Relaxed structures: Pbcn Mo2C(101) on F-43m BAs(111)A

2 cells of Mo2C(101) on 8 of BAs(111)A, with [10-1] along [10-1]; the film is strained by −3.2% and −3.8% in the plane and +3.3% along its normal. The learned potential PET-MAD placed the film on the substrate, for up to three pairs of terminations. DFT then relaxed up to 6 Å on each side of the interface, with the rest of the substrate held and the rest of the film rigid, and the same atoms of each slab alone.

The interface (64 As, 64 B, 28 C and 56 Mo atoms), relaxed in r2SCAN+rVV10:
212
Lattice="6.7606 0 0 0 11.7097 0 0 0 48" pbc="T T F"
B 6.76 1.955 7.124
B 3.38 7.81 7.124
As 3.384 3.907 7.592
As 0.004 9.762 7.592
As 1.657 1.001 7.878
As 5.11 0.999 7.873
As 0.003 3.866 7.88
As 1.73 6.854 7.873
As 5.038 6.856 7.878
As 3.383 9.721 7.88
B 3.383 2.045 8.475
B 1.773 4.835 8.474
B 4.994 4.836 8.475
B 0.003 7.9 8.475
B 1.613 10.69 8.475
B 5.154 10.69 8.474
B 0.006 1.957 8.877
B 3.386 7.812 8.877
As 3.384 1.963 10.606
As 1.699 4.877 10.606
As 5.066 4.878 10.607
As 0.004 7.818 10.606
As 1.685 10.733 10.607
As 5.08 10.732 10.606
As 0.002 1.953 10.816
As 3.382 7.808 10.816
B 3.382 0.001 11.308
B 0.002 5.855 11.308
B 1.716 2.942 11.353
B 5.048 2.944 11.354
B 3.382 5.826 11.354
B 1.667 8.799 11.354
B 5.096 8.797 11.353
B 0.002 11.681 11.354
As 0 0 13.411
As 3.38 0 13.411
As 1.69 2.927 13.411
As 5.07 2.927 13.411
As 0 5.855 13.411
As 3.38 5.855 13.411
As 1.69 8.782 13.411
As 5.07 8.782 13.411
B 1.69 0.976 14.101
B 5.07 0.976 14.101
B 0 3.903 14.101
B 3.38 3.903 14.101
B 1.69 6.831 14.101
B 5.07 6.831 14.101
B 0 9.758 14.101
B 3.38 9.758 14.101
As 1.69 0.976 16.171
As 5.07 0.976 16.171
As 0 3.903 16.171
As 3.38 3.903 16.171
As 1.69 6.831 16.171
As 5.07 6.831 16.171
As 0 9.758 16.171
As 3.38 9.758 16.171
B 0 1.952 16.861
B 3.38 1.952 16.861
B 1.69 4.879 16.861
B 5.07 4.879 16.861
B 0 7.807 16.861
B 3.38 7.807 16.861
B 1.69 10.734 16.861
B 5.07 10.734 16.861
As 0 1.952 18.931
As 3.38 1.952 18.931
As 1.69 4.879 18.931
As 5.07 4.879 18.931
As 0 7.807 18.931
As 3.38 7.807 18.931
As 1.69 10.734 18.931
As 5.07 10.734 18.931
B 0 0 19.621
B 3.38 0 19.621
B 1.69 2.927 19.621
B 5.07 2.927 19.621
B 0 5.855 19.621
B 3.38 5.855 19.621
B 1.69 8.782 19.621
B 5.07 8.782 19.621
As 0 0 21.691
As 3.38 0 21.691
As 1.69 2.927 21.691
As 5.07 2.927 21.691
As 0 5.855 21.691
As 3.38 5.855 21.691
As 1.69 8.782 21.691
As 5.07 8.782 21.691
B 1.69 0.976 22.381
B 5.07 0.976 22.381
B 0 3.903 22.381
B 3.38 3.903 22.381
B 1.69 6.831 22.381
B 5.07 6.831 22.381
B 0 9.758 22.381
B 3.38 9.758 22.381
As 0.054 3.881 24.401
As 5.08 6.865 24.429
As 6.736 9.77 24.448
As 1.661 0.991 24.458
As 5.047 0.963 24.467
As 3.469 3.931 24.498
As 1.676 6.841 24.471
As 3.369 9.731 24.46
B 3.362 1.951 25.142
B 1.74 4.875 25.099
B 5.237 4.945 25.122
B 1.682 10.732 25.08
B 6.713 1.955 25.177
B 3.369 7.769 25.181
B 6.736 7.841 25.154
B 5.031 10.715 25.168
B 5.745 5.207 26.681
As 1.428 4.79 27.129
As 1.536 10.716 27.118
As 3.284 1.871 27.227
As 6.639 7.902 27.233
As 6.618 1.972 27.264
As 3.359 7.771 27.315
As 4.904 10.724 27.265
B 1.58 2.93 27.893
As 4.27 4.569 27.866
B 1.65 8.814 27.861
B 3.187 11.618 27.991
B 4.958 8.809 28.112
B 4.904 2.598 28.32
Mo 6.482 5.748 28.642
Mo 6.667 11.61 28.787
C 3.332 0.013 29.636
Mo 1.949 7.444 29.622
Mo 2.002 1.683 29.672
Mo 1.845 4.497 29.731
Mo 1.866 10.281 29.716
C 6.73 7.318 30.003
C 0.043 1.462 30.085
C 3.284 5.896 30.078
Mo 4.735 4.405 30.244
Mo 4.696 7.417 30.246
Mo 4.806 10.318 30.262
Mo 4.76 1.442 30.394
Mo 6.759 5.811 31.489
Mo 0.185 8.697 31.51
Mo 0.179 2.867 31.562
Mo 0.061 11.66 31.551
C 4.901 8.824 31.727
C 4.896 2.959 31.784
C 1.508 4.437 31.806
C 1.537 10.277 31.782
Mo 2.855 2.87 32.034
Mo 3.034 11.691 31.99
Mo 2.95 5.863 32.105
Mo 2.863 8.743 32.061
Mo 5.064 1.512 33.316
Mo 4.972 4.405 33.287
Mo 5.081 7.386 33.279
Mo 4.99 10.257 33.262
C 3.041 1.443 33.547
C 6.416 5.844 33.591
C 3.051 7.342 33.588
C 6.442 11.686 33.627
Mo 1.027 1.534 33.847
Mo 1.015 7.385 33.849
Mo 1.117 4.436 33.887
Mo 1.159 10.281 33.874
Mo 3.164 0.012 35.094
Mo 3.245 2.91 35.099
Mo 3.164 5.867 35.094
Mo 3.245 8.765 35.099
C 1.227 2.945 35.381
C 4.611 4.434 35.383
C 1.227 8.8 35.381
C 4.611 10.289 35.383
Mo 6.05 0.01 35.672
Mo 5.971 2.899 35.658
Mo 6.05 5.865 35.672
Mo 5.971 8.754 35.658
Mo 1.432 1.541 36.902
Mo 1.324 4.417 36.884
Mo 1.432 7.396 36.902
Mo 1.324 10.272 36.884
C 6.184 1.455 37.201
C 2.772 5.838 37.197
C 6.184 7.309 37.201
C 2.772 11.693 37.197
Mo 4.171 1.486 37.431
Mo 4.171 7.341 37.431
Mo 4.203 4.385 37.451
Mo 4.203 10.24 37.451
Mo 6.369 2.887 38.739
Mo 6.369 8.742 38.739
Mo 6.31 5.839 38.763
Mo 6.31 11.694 38.763
C 4.338 2.933 38.955
C 4.338 8.788 38.955
Mo 2.318 2.913 39.141
C 0.966 4.404 39.08
Mo 2.318 8.768 39.141
C 0.966 10.259 39.08
Mo 2.396 5.824 39.26
Mo 2.396 11.679 39.26
Mo 4.587 4.561 40.267
Mo 4.587 10.416 40.267
Mo 4.379 1.466 40.386
Mo 4.379 7.321 40.386
C 2.393 1.555 40.74
C 2.393 7.409 40.74
C 5.902 0.08 40.941
Mo 0.407 1.596 40.854
C 5.902 5.935 40.941
Mo 0.407 7.451 40.854

The strained slab of Pbcn Mo2C(101) alone (28 C and 56 Mo atoms), relaxed in r2SCAN+rVV10:
84
Lattice="6.7606 0 0 0 11.7097 0 0 0 25.6" pbc="T T F"
Mo 6.611 5.524 6.809
Mo 6.612 11.379 6.809
C 3.372 0.057 7.459
C 3.371 5.912 7.46
Mo 1.982 4.449 7.636
Mo 1.982 10.304 7.636
C 6.707 1.521 7.651
Mo 2.018 1.611 7.685
C 6.707 7.375 7.651
Mo 2.017 7.466 7.685
Mo 4.731 1.435 8.271
Mo 4.783 4.584 8.28
Mo 4.731 7.289 8.271
Mo 4.783 10.439 8.28
Mo 0.167 2.889 9.297
Mo 0.167 8.744 9.297
Mo 0.141 0.035 9.361
Mo 0.141 5.891 9.361
C 4.906 2.991 9.638
C 1.55 4.418 9.646
C 4.906 8.846 9.638
C 1.55 10.273 9.646
Mo 3.007 0.01 9.941
Mo 2.862 2.873 9.907
Mo 3.007 5.865 9.941
Mo 2.862 8.728 9.907
Mo 5.093 1.539 11.141
Mo 5.014 4.423 11.147
Mo 5.093 7.394 11.141
Mo 5.014 10.278 11.147
C 3.073 1.482 11.449
C 3.073 7.337 11.449
C 6.453 0.012 11.46
C 6.452 5.867 11.459
Mo 1.044 1.553 11.723
Mo 1.14 4.434 11.727
Mo 1.044 7.408 11.723
Mo 1.14 10.289 11.727
Mo 3.187 0.032 12.959
Mo 3.268 2.93 12.965
Mo 3.187 5.886 12.959
Mo 3.268 8.784 12.965
C 1.249 2.964 13.246
C 4.633 4.454 13.248
C 1.249 8.819 13.246
C 4.633 10.308 13.248
Mo 6.072 0.03 13.537
Mo 5.993 2.919 13.524
Mo 6.072 5.884 13.537
Mo 5.993 8.773 13.524
Mo 1.347 4.437 14.749
Mo 1.347 10.292 14.749
Mo 1.455 1.56 14.767
Mo 1.455 7.415 14.767
C 2.794 0.003 15.062
C 6.206 1.474 15.066
C 2.794 5.858 15.062
C 6.206 7.329 15.066
Mo 4.193 1.506 15.296
Mo 4.225 4.405 15.316
Mo 4.193 7.361 15.296
Mo 4.225 10.26 15.316
Mo 6.332 0.004 16.628
Mo 6.392 2.906 16.604
Mo 6.332 5.859 16.628
Mo 6.392 8.761 16.604
C 4.36 2.952 16.82
C 4.36 8.807 16.82
C 0.988 4.424 16.945
C 0.988 10.279 16.945
Mo 2.34 2.933 17.006
Mo 2.34 8.787 17.006
Mo 2.419 5.844 17.125
Mo 2.419 11.698 17.125
Mo 4.609 4.581 18.133
Mo 4.609 10.436 18.133
Mo 4.402 1.486 18.251
Mo 4.402 7.341 18.251
C 2.416 1.574 18.606
C 2.416 7.429 18.606
Mo 0.43 1.616 18.719
Mo 0.43 7.471 18.719
C 5.925 0.1 18.806
C 5.925 5.954 18.806

The interface (64 As, 64 B, 28 C and 56 Mo atoms), relaxed in r2SCAN+rVV10:
212
Lattice="6.7606 0 0 0 11.7097 0 0 0 48" pbc="T T F"
B 6.76 1.955 7.216
B 3.38 7.81 7.216
As 3.384 3.907 7.685
As 0.004 9.762 7.685
As 1.657 1.001 7.971
As 5.11 0.999 7.966
As 0.003 3.866 7.973
As 1.73 6.854 7.966
As 5.038 6.856 7.971
As 3.383 9.721 7.973
B 3.383 2.045 8.567
B 1.773 4.835 8.567
B 4.994 4.836 8.568
B 0.003 7.9 8.567
B 1.613 10.69 8.568
B 5.154 10.69 8.567
B 0.006 1.957 8.97
B 3.386 7.812 8.97
As 3.384 1.963 10.699
As 1.699 4.877 10.699
As 5.066 4.878 10.7
As 0.004 7.818 10.699
As 1.685 10.733 10.7
As 5.08 10.732 10.699
As 0.002 1.953 10.909
As 3.382 7.808 10.909
B 3.382 0.001 11.4
B 1.716 2.942 11.446
B 5.048 2.944 11.447
B 3.382 5.826 11.447
B 0.002 5.855 11.4
B 1.667 8.799 11.447
B 5.096 8.797 11.446
B 0.002 11.681 11.447
As 0 0 13.504
As 3.38 0 13.504
As 1.69 2.927 13.504
As 5.07 2.927 13.504
As 0 5.855 13.504
As 3.38 5.855 13.504
As 1.69 8.782 13.504
As 5.07 8.782 13.504
B 1.69 0.976 14.194
B 5.07 0.976 14.194
B 0 3.903 14.194
B 3.38 3.903 14.194
B 1.69 6.831 14.194
B 5.07 6.831 14.194
B 0 9.758 14.194
B 3.38 9.758 14.194
As 1.69 0.976 16.264
As 5.07 0.976 16.264
As 0 3.903 16.264
As 3.38 3.903 16.264
As 1.69 6.831 16.264
As 5.07 6.831 16.264
As 0 9.758 16.264
As 3.38 9.758 16.264
B 0 1.952 16.954
B 3.38 1.952 16.954
B 1.69 4.879 16.954
B 5.07 4.879 16.954
B 0 7.807 16.954
B 3.38 7.807 16.954
B 1.69 10.734 16.954
B 5.07 10.734 16.954
As 0 1.952 19.024
As 3.38 1.952 19.024
As 1.69 4.879 19.024
As 5.07 4.879 19.024
As 0 7.807 19.024
As 3.38 7.807 19.024
As 1.69 10.734 19.024
As 5.07 10.734 19.024
B 0 0 19.714
B 3.38 0 19.714
B 1.69 2.927 19.714
B 5.07 2.927 19.714
B 0 5.855 19.714
B 3.38 5.855 19.714
B 1.69 8.782 19.714
B 5.07 8.782 19.714
As 0 0 21.784
As 3.38 0 21.784
As 1.69 2.927 21.784
As 5.07 2.927 21.784
As 0 5.855 21.784
As 3.38 5.855 21.784
As 1.69 8.782 21.784
As 5.07 8.782 21.784
B 1.69 0.976 22.474
B 5.07 0.976 22.474
B 0 3.903 22.474
B 3.38 3.903 22.474
B 1.69 6.831 22.474
B 5.07 6.831 22.474
B 0 9.758 22.474
B 3.38 9.758 22.474
As 1.689 0.974 24.539
As 5.065 0.96 24.544
As 3.364 3.911 24.535
As 1.697 6.834 24.529
As 5.064 6.825 24.545
As 0.014 9.798 24.502
As 6.738 3.902 24.594
As 3.393 9.753 24.592
B 0.008 7.865 25.106
B 6.749 1.927 25.241
B 3.375 1.963 25.192
B 1.682 4.898 25.232
B 1.689 10.748 25.241
B 5.025 4.88 25.277
B 3.383 7.776 25.263
B 5.112 10.723 25.263
As 0.054 7.779 27.122
As 3.389 1.828 27.243
As 0.01 1.71 27.321
As 1.742 4.79 27.332
As 1.716 10.666 27.339
As 5.132 10.657 27.347
As 4.964 4.813 27.41
As 3.422 7.587 27.385
B 6.701 5.862 27.529
B 1.682 2.873 27.91
B 1.797 8.755 27.923
B 3.46 11.609 27.868
B 5.072 8.713 28.018
B 5.058 2.841 28.052
Mo 0.088 11.531 29.221
Mo 3.24 5.63 29.314
Mo 0.251 5.479 29.544
C 4.9 2.775 29.648
Mo 0.256 8.497 29.639
C 4.981 8.617 29.611
Mo 0.168 2.662 29.69
C 1.58 1.12 29.757
C 1.665 6.868 29.787
Mo 2.889 2.762 29.948
Mo 2.973 8.479 30.014
Mo 3 11.465 30.03
Mo 4.99 1.203 31.16
Mo 5.079 4.143 31.246
Mo 5.115 7.045 31.162
Mo 5.159 9.919 31.236
C 3.051 4.267 31.326
C 6.457 11.476 31.374
C 3.119 9.968 31.463
C 6.513 5.607 31.601
Mo 1.097 9.935 31.719
Mo 1.169 1.143 31.804
Mo 1.089 4.029 31.806
Mo 1.224 6.997 31.825
Mo 3.328 2.732 32.982
Mo 3.218 5.568 32.977
Mo 3.315 8.549 32.998
Mo 3.232 11.413 33.014
C 4.65 1.164 33.248
C 4.655 7.019 33.244
C 1.301 2.631 33.304
C 1.292 8.525 33.28
Mo 6.115 11.447 33.545
Mo 6.02 2.676 33.591
Mo 6.103 5.612 33.629
Mo 6.029 8.544 33.55
Mo 1.396 1.185 34.791
Mo 1.477 4.083 34.797
Mo 1.396 7.04 34.791
Mo 1.477 9.938 34.797
C 6.219 4.118 35.078
C 2.842 5.607 35.08
C 6.219 9.973 35.078
C 2.842 11.462 35.08
Mo 4.281 1.183 35.369
Mo 4.202 4.072 35.356
Mo 4.281 7.038 35.369
Mo 4.202 9.927 35.356
Mo 6.423 2.7 36.595
Mo 6.323 5.58 36.591
Mo 6.423 8.555 36.595
Mo 6.323 11.435 36.591
C 1.004 1.157 36.897
C 4.409 2.629 36.873
C 1.004 7.012 36.897
C 4.409 8.484 36.873
Mo 2.392 2.669 37.137
Mo 2.392 8.524 37.137
Mo 2.437 5.568 37.154
Mo 2.437 11.423 37.154
Mo 4.47 1.188 38.423
Mo 4.587 4.051 38.418
Mo 4.47 7.043 38.423
Mo 4.587 9.906 38.418
C 2.573 4.091 38.662
C 5.95 5.612 38.673
C 2.573 9.946 38.662
C 5.95 11.466 38.673
Mo 0.569 4.079 38.906
Mo 0.569 9.934 38.906
Mo 0.648 1.184 39
Mo 0.648 7.039 39
Mo 2.785 5.679 39.996
Mo 2.785 11.533 39.996
Mo 2.671 2.574 40.102
Mo 2.671 8.429 40.102
C 0.706 2.698 40.542
C 0.706 8.553 40.542
Mo 5.507 2.788 40.609
Mo 5.438 5.568 40.611
Mo 5.507 8.643 40.609
Mo 5.438 11.423 40.611
C 4.109 1.239 40.804
C 4.109 7.094 40.804

The strained slab of Pbcn Mo2C(101) alone (28 C and 56 Mo atoms), relaxed in r2SCAN+rVV10:
84
Lattice="6.7606 0 0 0 11.7097 0 0 0 25.6" pbc="T T F"
C 1.557 1.265 7.012
C 1.557 7.12 7.012
C 4.915 2.715 7.337
Mo 0.128 2.753 7.343
Mo 0.292 5.55 7.279
Mo 0.128 8.608 7.343
C 4.915 8.57 7.337
Mo 0.292 11.405 7.279
Mo 2.978 2.624 7.757
Mo 2.978 8.479 7.757
Mo 2.899 5.749 7.943
Mo 2.899 11.604 7.943
Mo 5.022 1.173 8.887
Mo 5.022 7.028 8.887
Mo 5.088 4.09 8.974
Mo 5.088 9.945 8.974
C 3.08 4.114 9.213
C 6.477 5.62 9.201
C 3.08 9.969 9.213
C 6.477 11.475 9.201
Mo 1.182 1.204 9.424
Mo 1.182 7.059 9.425
Mo 1.065 4.062 9.473
Mo 1.065 9.917 9.473
Mo 3.248 2.686 10.732
Mo 3.201 5.589 10.733
Mo 3.248 8.541 10.732
Mo 3.201 11.444 10.733
C 4.64 1.178 10.975
C 1.224 2.643 11
C 4.64 7.032 10.975
C 1.224 8.498 11
Mo 5.967 2.723 11.295
Mo 6.086 5.604 11.294
Mo 5.967 8.578 11.295
Mo 6.086 11.459 11.294
Mo 1.351 1.193 12.514
Mo 1.432 4.091 12.519
Mo 1.351 7.048 12.514
Mo 1.432 9.946 12.519
C 6.174 4.126 12.8
C 2.798 5.615 12.803
C 6.174 9.981 12.8
C 2.798 11.47 12.803
Mo 4.237 1.191 13.092
Mo 4.157 4.08 13.078
Mo 4.237 7.046 13.092
Mo 4.157 9.935 13.078
Mo 6.378 2.708 14.318
Mo 6.278 5.588 14.313
Mo 6.378 8.563 14.318
Mo 6.278 11.443 14.313
C 0.959 1.165 14.62
C 4.364 2.637 14.596
C 0.959 7.02 14.62
C 4.364 8.492 14.596
Mo 2.347 2.677 14.86
Mo 2.392 5.576 14.877
Mo 2.347 8.532 14.86
Mo 2.392 11.431 14.877
Mo 4.425 1.196 16.146
Mo 4.543 4.059 16.141
Mo 4.425 7.05 16.146
Mo 4.543 9.914 16.141
C 2.528 4.099 16.385
C 5.905 5.619 16.396
C 2.528 9.954 16.385
C 5.905 11.474 16.396
Mo 0.525 4.087 16.629
Mo 0.525 9.942 16.629
Mo 0.603 1.192 16.723
Mo 0.603 7.047 16.723
Mo 2.741 5.686 17.719
Mo 2.741 11.541 17.719
Mo 2.627 2.582 17.824
Mo 2.627 8.437 17.824
C 0.661 2.706 18.264
Mo 5.462 2.796 18.332
Mo 5.394 5.576 18.334
C 0.661 8.561 18.264
Mo 5.462 8.65 18.332
Mo 5.394 11.431 18.334
C 4.064 1.247 18.526
C 4.064 7.102 18.526

The interface (64 As, 64 B, 28 C and 56 Mo atoms), relaxed in r2SCAN+rVV10:
212
Lattice="6.7606 0 0 0 11.7097 0 0 0 48" pbc="T T F"
As 1.729 0.989 6.962
As 5.045 1.001 6.962
As 3.383 3.866 6.963
As 5.11 6.844 6.962
As 1.665 6.856 6.962
As 0.003 9.721 6.963
B 3.382 1.95 7.952
B 0.002 7.805 7.952
B 0.006 1.071 8.134
B 2.452 5.317 8.134
B 4.311 5.318 8.136
B 3.386 6.926 8.134
B 0.931 11.172 8.136
B 5.833 11.172 8.134
As 0.001 1.909 10.022
As 3.379 1.951 9.996
As 1.728 4.901 10.023
As 5.034 4.903 10.022
As 3.381 7.764 10.022
As 6.76 7.806 9.996
As 1.654 10.758 10.022
As 5.109 10.756 10.023
B 3.38 0.003 10.68
B 1.695 2.923 10.681
B 5.065 2.924 10.68
B 0 5.858 10.68
B 1.685 8.778 10.68
B 5.075 8.778 10.681
B 0 0 10.835
B 3.381 5.855 10.835
As 0 0 12.796
As 3.38 0 12.796
As 1.69 2.927 12.796
As 5.07 2.927 12.796
As 0 5.855 12.796
As 3.38 5.855 12.796
As 1.69 8.782 12.796
As 5.07 8.782 12.796
B 1.69 0.976 13.486
B 5.07 0.976 13.486
B 0 3.903 13.486
B 3.38 3.903 13.486
B 1.69 6.831 13.486
B 5.07 6.831 13.486
B 0 9.758 13.486
B 3.38 9.758 13.486
As 1.69 0.976 15.556
As 5.07 0.976 15.556
As 0 3.903 15.556
As 3.38 3.903 15.556
As 1.69 6.831 15.556
As 5.07 6.831 15.556
As 0 9.758 15.556
As 3.38 9.758 15.556
B 0 1.952 16.246
B 3.38 1.952 16.246
B 1.69 4.879 16.246
B 5.07 4.879 16.246
B 0 7.807 16.246
B 3.38 7.807 16.246
B 1.69 10.734 16.246
B 5.07 10.734 16.246
As 0 1.952 18.316
As 3.38 1.952 18.316
As 1.69 4.879 18.316
As 5.07 4.879 18.316
As 0 7.807 18.316
As 3.38 7.807 18.316
As 1.69 10.734 18.316
As 5.07 10.734 18.316
B 0 0 19.006
B 3.38 0 19.006
B 1.69 2.927 19.006
B 5.07 2.927 19.006
B 0 5.855 19.006
B 3.38 5.855 19.006
B 1.69 8.782 19.006
B 5.07 8.782 19.006
As 0 0 21.076
As 3.38 0 21.076
As 1.69 2.927 21.076
As 5.07 2.927 21.076
As 0 5.855 21.076
As 3.38 5.855 21.076
As 1.69 8.782 21.076
As 5.07 8.782 21.076
B 1.69 0.976 21.766
B 5.07 0.976 21.766
B 0 3.903 21.766
B 3.38 3.903 21.766
B 1.69 6.831 21.766
B 5.07 6.831 21.766
B 0 9.758 21.766
B 3.38 9.758 21.766
As 1.696 0.981 23.833
As 5.078 0.983 23.836
As 6.747 3.936 23.824
As 0.011 9.73 23.831
As 3.399 9.771 23.791
As 3.359 3.892 23.882
As 1.671 6.824 23.864
As 5.082 6.826 23.854
B 3.381 7.83 24.434
B 0.009 2.003 24.467
B 1.711 10.717 24.453
B 5.096 10.727 24.472
B 3.384 1.929 24.569
B 1.664 4.875 24.589
B 5.045 4.873 24.554
B 6.756 7.802 24.616
As 0.026 2.037 26.504
As 3.387 7.84 26.47
As 1.7 10.705 26.52
As 5.132 10.714 26.53
As 3.393 1.821 26.701
As 1.59 4.872 26.725
As 5.054 4.867 26.68
As 6.746 7.764 26.788
B 0.051 0.07 27.047
B 3.305 5.904 27.227
B 3.424 11.539 27.25
B 1.694 8.786 27.293
B 5.098 2.828 27.414
B 5.062 8.818 27.379
B 1.709 2.851 27.472
B 6.663 5.831 27.59
Mo 3.288 9.661 28.72
Mo 3.467 3.729 28.846
As 0.197 0.652 28.935
As 3.231 6.827 29.104
Mo 5.73 5.534 29.802
Mo 5.397 2.407 29.865
Mo 5.286 8.247 29.877
Mo 1.678 2.411 29.986
C 0.102 3.762 30.043
C 0.087 9.509 30.075
C 3.378 11.185 30.065
C 3.709 5.116 30.284
Mo 5.415 11.01 30.271
Mo 1.548 8.188 30.494
Mo 1.514 5.181 30.556
Mo 1.425 11.019 30.652
Mo 3.579 0.805 31.682
Mo 3.528 9.603 31.711
Mo 3.514 3.666 31.766
Mo 3.725 6.565 31.764
C 1.555 0.965 31.891
C 5.029 2.314 31.98
C 1.679 6.696 31.981
C 4.996 8.16 31.988
Mo 6.5 3.742 32.211
Mo 6.393 6.637 32.235
Mo 6.331 0.767 32.296
Mo 6.448 9.564 32.302
Mo 1.72 2.289 33.483
Mo 1.824 5.247 33.488
Mo 1.745 8.136 33.492
Mo 1.811 11.147 33.494
C 3.187 3.71 33.839
C 6.562 5.205 33.759
C 3.158 9.596 33.805
C 6.551 11.056 33.799
Mo 4.651 2.306 34.082
Mo 4.549 5.255 34.069
Mo 4.631 8.174 34.081
Mo 4.519 11.123 34.075
Mo 6.751 0.8 35.306
Mo 6.67 3.756 35.3
Mo 6.751 6.655 35.306
Mo 6.67 9.611 35.3
C 4.732 0.834 35.587
C 1.356 2.324 35.589
C 4.732 6.689 35.587
C 1.356 8.178 35.589
Mo 2.715 0.789 35.865
Mo 2.795 3.754 35.879
Mo 2.715 6.644 35.865
Mo 2.795 9.609 35.879
Mo 4.83 2.307 37.09
Mo 4.938 5.285 37.109
Mo 4.83 8.162 37.09
Mo 4.938 11.14 37.109
C 6.277 3.728 37.403
C 2.929 5.199 37.408
C 6.277 9.583 37.403
C 2.929 11.054 37.408
Mo 0.916 5.231 37.637
Mo 0.916 11.086 37.637
Mo 0.948 2.275 37.658
Mo 0.948 8.13 37.658
Mo 3.114 0.776 38.946
Mo 3.114 6.631 38.946
Mo 3.055 3.729 38.97
Mo 3.055 9.584 38.97
C 1.083 0.823 39.161
C 1.083 6.677 39.161
Mo 5.823 0.803 39.347
C 4.471 2.294 39.287
Mo 5.823 6.657 39.347
C 4.471 8.149 39.287
Mo 5.902 3.714 39.467
Mo 5.902 9.569 39.467
Mo 1.332 2.451 40.474
Mo 1.332 8.306 40.474
Mo 1.124 5.211 40.593
Mo 1.124 11.066 40.593
C 5.899 5.299 40.947
C 5.899 11.154 40.947
C 2.647 3.824 41.148
Mo 3.913 5.341 41.06
C 2.647 9.679 41.148
Mo 3.913 11.196 41.06
